Relaxed point defects in WO3 (P-1)

Each is one defect in a periodic cell, named by the atoms that it adds and removes. Nearby atoms may have rearranged, and its site needn't be the most stable one. Unless it was free, the lattice is the bulk crystal's, which may come from another functional.

Ru in place of one W atom (O48RuW15, charge -4), loosely relaxed in r2SCAN:
64
Lattice="7.2555 -7.5415 -0.0012 -7.4664 -7.5079 0.0279 7.2525 -0.1609 -7.7466" pbc="T T T"
O 9.11 -11.508 -7.668
O 5.047 -11.336 -7.671
O 1.343 -7.54 -7.672
O 8.701 -7.496 -7.671
O 5.203 -3.802 -7.679
W 12.637 -7.852 -6.052
O 3.5 -7.314 -6.11
O 10.866 -7.312 -6.121
O 5.6 -13.36 -5.955
O 7.072 -11.041 -5.978
W 5.271 -7.828 -6.036
O 5.711 -5.832 -5.973
W 9.059 -3.753 -6.015
O 7.208 -3.515 -5.971
O 1.954 -9.461 -5.916
O 9.314 -9.419 -5.928
W 8.947 -11.224 -5.837
O 8.73 -5.691 -5.677
O 5.072 -2.033 -5.654
O 3.436 -11.717 -5.609
W 5.294 -11.611 -5.628
O 4.973 -9.552 -5.644
W 1.602 -7.51 -5.578
W 8.97 -7.517 -5.606
O 1.353 -5.738 -5.647
O 3.575 -4.204 -5.611
W 5.396 -4.09 -5.627
O -0.208 -7.95 -5.506
O 7.161 -7.928 -5.511
O 1.597 -3.66 -3.993
O 5.465 -11.615 -3.853
O 1.956 -7.695 -3.851
O 9.319 -7.62 -3.865
O 5.064 -7.452 -3.94
O -2.285 -7.449 -3.923
O 5.64 -4.098 -3.854
O 1.455 -11.181 -3.842
O 5.587 -9.469 -2.152
W -1.969 -7.637 -2.191
W 5.392 -7.639 -2.209
O -0.133 -7.325 -2.209
O 7.216 -7.31 -2.237
O 3.507 -11.073 -2.072
O -1.746 -9.467 -2.133
O 3.669 -3.597 -2.126
O 1.889 -13.185 -1.993
W 1.646 -11.262 -2.047
O 1.968 -5.711 -2.02
Ru 1.763 -3.748 -2.038
O 1.587 -1.808 -1.872
O 1.415 -9.419 -1.764
O 5.161 -5.761 -1.754
O -0.107 -3.997 -1.79
O -0.176 -11.596 -1.673
W -2.077 -11.396 -1.715
W -5.651 -7.534 -1.698
W 1.733 -7.455 -1.693
O -2.167 -5.723 -1.747
W -1.886 -3.881 -1.713
O -3.769 -7.779 -1.63
O 3.559 -7.848 -1.64
O -1.661 -7.778 -0.018
O 5.691 -7.8 -0.037
O 1.935 -3.797 -0.02

Ru in place of one W atom (O48RuW15, charge -2, atomic moments summing to 1.8 μB), loosely relaxed in r2SCAN:
64
Lattice="7.2555 -7.5415 -0.0012 -7.4664 -7.5079 0.0279 7.2525 -0.1609 -7.7466" pbc="T T T"
O 9.15 -11.521 -7.693
O 5.024 -11.338 -7.667
O 1.348 -7.477 -7.658
O 8.707 -7.492 -7.689
O 5.128 -3.815 -7.67
O 10.858 -7.358 -6.115
O 3.495 -7.343 -6.096
W 9.073 -3.725 -6.067
W 8.967 -11.234 -5.955
O 7.099 -11.098 -5.985
O 1.936 -9.463 -5.967
O 9.291 -9.456 -5.953
W 12.634 -7.859 -6.044
W 5.273 -7.84 -6.029
O 5.674 -5.832 -5.956
O 7.219 -3.57 -6.044
O 5.566 -13.358 -5.936
O 8.746 -5.698 -5.678
O 3.424 -11.708 -5.584
W 5.289 -11.613 -5.584
O 5.001 -9.572 -5.635
W 1.604 -7.483 -5.552
W 8.966 -7.49 -5.576
O 1.392 -5.704 -5.6
W 5.403 -4.091 -5.591
O 5.115 -2.05 -5.644
O -0.191 -7.921 -5.504
O 7.169 -7.926 -5.514
O 3.555 -4.178 -5.543
O 1.412 -11.151 -3.908
O 9.324 -7.651 -3.864
O -2.28 -7.467 -3.909
O 5.075 -7.471 -3.926
O 1.533 -3.615 -3.909
O 5.493 -11.624 -3.834
O 1.96 -7.711 -3.839
O 5.681 -4.11 -3.847
W -1.96 -7.672 -2.182
W 5.404 -7.671 -2.2
O -0.131 -7.322 -2.199
O 7.214 -7.311 -2.219
O 3.682 -3.552 -2.199
W 1.629 -11.225 -2.147
O 3.494 -11.098 -2.136
O -1.735 -9.476 -2.115
O 5.563 -9.481 -2.133
O 1.973 -5.687 -2.071
Ru 1.757 -3.706 -2.113
O 1.867 -13.186 -2.038
O 1.427 -9.423 -1.798
O 1.58 -1.793 -1.829
O -0.174 -11.583 -1.684
W -2.084 -11.429 -1.678
W -5.641 -7.486 -1.662
W 1.74 -7.428 -1.692
O 5.157 -5.754 -1.73
O -2.169 -5.724 -1.725
O -0.118 -3.976 -1.734
W -1.912 -3.912 -1.672
O -3.773 -7.76 -1.615
O 3.552 -7.831 -1.632
O 2.004 -3.817 -0.061
O -1.665 -7.782 -0.008
O 5.689 -7.8 -0.025

Ru in place of one W atom (O48RuW15, atomic moments summing to 1.8 μB), loosely relaxed in r2SCAN:
64
Lattice="7.2555 -7.5415 -0.0012 -7.4664 -7.5079 0.0279 7.2525 -0.1609 -7.7466" pbc="T T T"
O 5.029 -11.361 -7.691
O 1.369 -7.425 -7.689
O 8.72 -7.439 -7.688
O 5.093 -3.844 -7.684
W 8.978 -11.259 -6.05
W 12.633 -7.866 -6.054
O 3.491 -7.376 -6.081
O 10.848 -7.398 -6.088
W 9.073 -3.722 -6.073
O 7.219 -3.623 -6.064
O 7.122 -11.141 -5.997
O 1.902 -9.456 -5.995
O 9.264 -9.484 -5.96
W 5.273 -7.85 -6.041
O 5.536 -13.363 -5.936
O 5.639 -5.84 -5.946
O 5.145 -2.061 -5.657
O 3.423 -11.684 -5.566
W 5.285 -11.621 -5.571
O 5.034 -9.587 -5.646
O 1.415 -5.688 -5.61
O 8.783 -5.714 -5.602
W 5.393 -4.096 -5.586
O -0.184 -7.899 -5.517
O 7.176 -7.919 -5.53
W 1.607 -7.478 -5.533
W 8.967 -7.498 -5.53
O 3.53 -4.159 -5.524
O 1.39 -11.083 -3.914
O -2.266 -7.489 -3.896
O 5.1 -7.508 -3.91
O 5.503 -11.646 -3.825
O 1.951 -7.665 -3.816
O 9.304 -7.74 -3.815
O 5.678 -4.11 -3.848
O 1.497 -3.622 -3.835
W 1.622 -11.099 -2.167
O 3.478 -11.073 -2.172
W -1.932 -7.7 -2.18
W 5.424 -7.724 -2.192
O 7.248 -7.382 -2.204
O -0.129 -7.275 -2.191
O 3.658 -3.514 -2.223
O 1.888 -13.155 -2.067
O -1.717 -9.486 -2.115
O 5.556 -9.512 -2.122
Ru 1.758 -3.646 -2.109
O 1.997 -5.589 -2.046
O 1.412 -9.343 -1.798
O 5.187 -5.753 -1.751
O 1.533 -1.92 -1.751
O -0.162 -11.568 -1.69
W -2.063 -11.463 -1.687
W 1.75 -7.353 -1.674
W -5.593 -7.34 -1.677
O -2.231 -5.746 -1.72
W -1.935 -3.961 -1.672
O -0.119 -4.02 -1.718
O -3.811 -7.834 -1.636
O 3.544 -7.783 -1.644
O 2.033 -3.858 -0.054
O 1.926 -11.35 -0.026
O -1.682 -7.782 -0.024
O 5.672 -7.797 -0.037

Ru in place of one W atom (O48RuW15, charge +2), loosely relaxed in r2SCAN:
64
Lattice="7.2555 -7.5415 -0.0012 -7.4664 -7.5079 0.0279 7.2525 -0.1609 -7.7466" pbc="T T T"
O 5.045 -11.407 -7.693
O 1.361 -7.382 -7.697
O 5.159 -3.871 -7.709
W 8.979 -11.233 -6.063
W 12.642 -7.859 -6.077
W 5.288 -7.841 -6.054
O 3.505 -7.401 -6.113
O 10.846 -7.411 -6.124
W 9.089 -3.715 -6.09
O 7.125 -11.161 -6.014
O 1.89 -9.452 -6.028
O 9.251 -9.449 -6.02
O 7.232 -3.639 -6.031
O 5.522 -13.366 -5.895
O 5.636 -5.84 -5.907
O 5.072 -9.58 -5.685
O 5.174 -2.051 -5.681
O 3.434 -11.652 -5.556
W 5.297 -11.615 -5.552
O 1.459 -5.687 -5.603
O 8.812 -5.727 -5.646
O 3.543 -4.119 -5.585
W 5.407 -4.091 -5.567
O -0.177 -7.875 -5.546
O 7.2 -7.897 -5.52
W 1.617 -7.467 -5.537
W 8.993 -7.508 -5.488
O 1.422 -11.079 -3.899
O -2.241 -7.528 -3.865
O 5.078 -7.547 -3.897
O 1.533 -3.56 -3.9
O 5.541 -11.608 -3.81
O 1.958 -7.697 -3.82
O 9.358 -7.7 -3.792
O 5.631 -4.102 -3.821
O 7.246 -7.281 -2.252
W 1.653 -11.105 -2.157
O 3.515 -11.079 -2.15
W 5.489 -7.712 -2.195
O -0.054 -7.3 -2.186
W 1.742 -3.514 -2.153
O 3.604 -3.547 -2.156
O 1.918 -13.128 -2.068
O -1.73 -9.507 -2.076
O 5.615 -9.503 -2.083
W -1.993 -7.733 -2.141
O 2.023 -5.71 -2.109
O 1.406 -9.343 -1.8
O 5.084 -5.789 -1.757
O 1.486 -1.798 -1.807
O -0.17 -11.614 -1.713
W -2.03 -11.511 -1.671
O 3.43 -7.826 -1.67
Ru 1.713 -7.376 -1.74
W -5.592 -7.3 -1.668
O -2.161 -5.757 -1.749
O -0.032 -4.096 -1.72
W -1.912 -3.965 -1.689
O -3.798 -7.828 -1.609
O 1.906 -11.337 -0.051
O 5.652 -7.768 -0.074
O 1.44 -7.271 -0.051
O 2.024 -3.874 -0.075
O -1.614 -7.742 -0.043

Ru in place of one W atom (O48RuW15, charge -3, atomic moments summing to 0.9 μB), loosely relaxed in r2SCAN:
64
Lattice="7.2555 -7.5415 -0.0012 -7.4664 -7.5079 0.0279 7.2525 -0.1609 -7.7466" pbc="T T T"
O 9.119 -11.505 -7.664
O 5.017 -11.325 -7.669
O 1.343 -7.53 -7.674
O 8.708 -7.492 -7.679
O 5.189 -3.799 -7.677
O 3.497 -7.317 -6.101
O 10.866 -7.322 -6.117
O 7.066 -11.053 -5.993
W 12.638 -7.851 -6.047
W 5.27 -7.827 -6.029
O 5.695 -5.822 -5.958
W 9.057 -3.737 -6.044
O 7.211 -3.531 -5.996
O 5.585 -13.348 -5.944
W 8.937 -11.214 -5.873
O 1.951 -9.465 -5.938
O 9.303 -9.422 -5.94
O 8.733 -5.685 -5.688
O 3.427 -11.711 -5.597
W 5.284 -11.606 -5.594
O 4.979 -9.555 -5.637
W 1.602 -7.493 -5.572
W 8.968 -7.499 -5.602
O 1.357 -5.726 -5.642
O 3.569 -4.188 -5.594
W 5.388 -4.085 -5.594
O 5.087 -2.036 -5.65
O -0.203 -7.938 -5.508
O 7.162 -7.919 -5.516
O 1.568 -3.648 -3.983
O 1.443 -11.171 -3.863
O 1.953 -7.706 -3.852
O 9.318 -7.61 -3.87
O 5.068 -7.453 -3.93
O -2.279 -7.449 -3.916
O 5.479 -11.611 -3.837
O 5.65 -4.095 -3.84
W -1.965 -7.629 -2.185
W 5.397 -7.632 -2.201
O -0.136 -7.324 -2.203
O 7.217 -7.291 -2.236
O 3.658 -3.582 -2.169
W 1.646 -11.263 -2.087
O 3.511 -11.062 -2.096
O -1.757 -9.462 -2.113
O 5.593 -9.464 -2.135
O 1.977 -5.723 -2.055
Ru 1.763 -3.749 -2.08
O 1.88 -13.164 -2.002
O 1.579 -1.794 -1.882
O 1.416 -9.424 -1.771
O -0.102 -3.997 -1.777
O -0.191 -11.579 -1.681
W -2.077 -11.387 -1.685
W -5.652 -7.532 -1.691
W 1.74 -7.46 -1.696
O -2.173 -5.71 -1.74
O 5.156 -5.749 -1.74
W -1.896 -3.87 -1.688
O 3.561 -7.852 -1.638
O -3.777 -7.758 -1.632
O -1.67 -7.768 -0.012
O 5.693 -7.79 -0.031
O 1.959 -3.805 -0.044

Ru in place of one W atom (O48RuW15, charge -1, atomic moments summing to 2.8 μB), loosely relaxed in r2SCAN:
64
Lattice="7.2555 -7.5415 -0.0012 -7.4664 -7.5079 0.0279 7.2525 -0.1609 -7.7466" pbc="T T T"
O 4.99 -11.361 -7.692
O 1.356 -7.48 -7.695
O 8.717 -7.427 -7.72
O 5.175 -3.838 -7.707
O 7.069 -11.115 -6.053
W 12.65 -7.836 -6.066
O 3.488 -7.39 -6.102
O 10.863 -7.39 -6.113
Ru 8.948 -11.285 -5.971
O 9.238 -9.437 -5.992
W 5.287 -7.823 -6.049
W 9.081 -3.769 -6.032
O 7.223 -3.632 -6.001
O 5.527 -13.352 -5.931
O 1.882 -9.474 -5.925
O 5.62 -5.834 -5.941
O 1.429 -5.705 -5.66
O 5.173 -2.039 -5.666
W 5.324 -11.582 -5.575
O 5.028 -9.567 -5.648
W 8.983 -7.567 -5.566
O 8.801 -5.734 -5.646
O 3.562 -4.098 -5.607
W 5.379 -4.073 -5.573
O 3.437 -11.667 -5.544
O -0.188 -7.879 -5.513
O 7.155 -7.894 -5.532
W 1.617 -7.489 -5.546
O -2.274 -7.5 -3.891
O 5.079 -7.516 -3.904
O 1.508 -3.591 -3.921
O 5.529 -11.628 -3.815
O 1.416 -11.145 -3.826
O 1.954 -7.668 -3.816
O 9.311 -7.702 -3.832
O 5.623 -4.108 -3.817
W -1.925 -7.721 -2.179
W 5.436 -7.737 -2.194
O -0.134 -7.276 -2.205
O 7.226 -7.294 -2.22
W 1.748 -3.603 -2.176
O 3.607 -3.512 -2.176
W 1.65 -11.118 -2.069
O 3.518 -11.041 -2.131
O -1.721 -9.503 -2.111
O 5.644 -9.518 -2.127
O 2.027 -5.618 -2.073
O 1.92 -13.161 -2.016
O 1.385 -9.358 -1.786
O 1.48 -1.858 -1.827
O -0.19 -11.609 -1.668
W -2.04 -11.496 -1.673
W -5.593 -7.363 -1.682
W 1.769 -7.366 -1.7
O 5.119 -5.758 -1.739
O -2.236 -5.742 -1.726
O -0.063 -4.095 -1.724
W -1.926 -3.971 -1.693
O -3.81 -7.845 -1.636
O 3.551 -7.849 -1.645
O 5.694 -7.78 -0.053
O 1.895 -11.343 -0.017
O -1.673 -7.767 -0.037
O 2.007 -3.82 -0.035

Ru in place of one W atom (O48RuW15, charge +1, atomic moments summing to 0.9 μB), loosely relaxed in r2SCAN:
64
Lattice="7.2555 -7.5415 -0.0012 -7.4664 -7.5079 0.0279 7.2525 -0.1609 -7.7466" pbc="T T T"
O 5.016 -11.36 -7.671
O 1.371 -7.404 -7.662
O 5.13 -3.837 -7.685
O 3.494 -7.394 -6.066
O 10.83 -7.405 -6.097
W 9.07 -3.724 -6.069
O 7.113 -11.157 -6.017
W 8.963 -11.242 -6.041
O 1.889 -9.463 -6.01
O 9.253 -9.463 -5.986
W 12.635 -7.867 -6.048
W 5.282 -7.848 -6.035
O 7.218 -3.63 -6.03
O 5.513 -13.365 -5.919
O 5.635 -5.84 -5.921
O 5.055 -9.583 -5.637
O 1.431 -5.692 -5.586
O 8.786 -5.729 -5.619
O 3.531 -4.144 -5.55
W 5.389 -4.097 -5.556
O 5.148 -2.056 -5.635
O 3.423 -11.668 -5.529
W 5.28 -11.622 -5.545
O -0.193 -7.893 -5.549
O 7.194 -7.913 -5.54
W 1.609 -7.473 -5.523
W 8.99 -7.509 -5.478
O 1.403 -11.091 -3.889
O -2.25 -7.49 -3.876
O 5.103 -7.52 -3.892
O 1.506 -3.577 -3.888
O 5.54 -11.644 -3.805
O 1.917 -7.713 -3.806
O 9.32 -7.711 -3.777
O 5.641 -4.119 -3.815
O 3.51 -11.064 -2.16
W -1.937 -7.708 -2.158
W 5.449 -7.729 -2.178
O 7.237 -7.318 -2.183
O -0.117 -7.249 -2.176
O 3.603 -3.571 -2.162
W 1.654 -11.118 -2.148
O -1.759 -9.494 -2.099
O 5.621 -9.52 -2.104
O 2.019 -5.705 -2.105
W 1.745 -3.574 -2.143
O 1.89 -13.132 -2.045
O 1.412 -9.346 -1.791
O 1.515 -1.845 -1.779
O -0.167 -11.559 -1.673
O 3.502 -7.818 -1.694
Ru 1.72 -7.411 -1.705
O 5.166 -5.759 -1.713
O -2.214 -5.737 -1.706
O -0.056 -4.089 -1.685
W -1.919 -3.961 -1.663
W -2.029 -11.487 -1.647
O -3.809 -7.803 -1.615
W -5.592 -7.326 -1.641
O 1.918 -11.341 -0.027
O -1.663 -7.77 -0.023
O 5.622 -7.806 -0.044
O 1.456 -7.298 -0.03
O 2.023 -3.898 -0.047
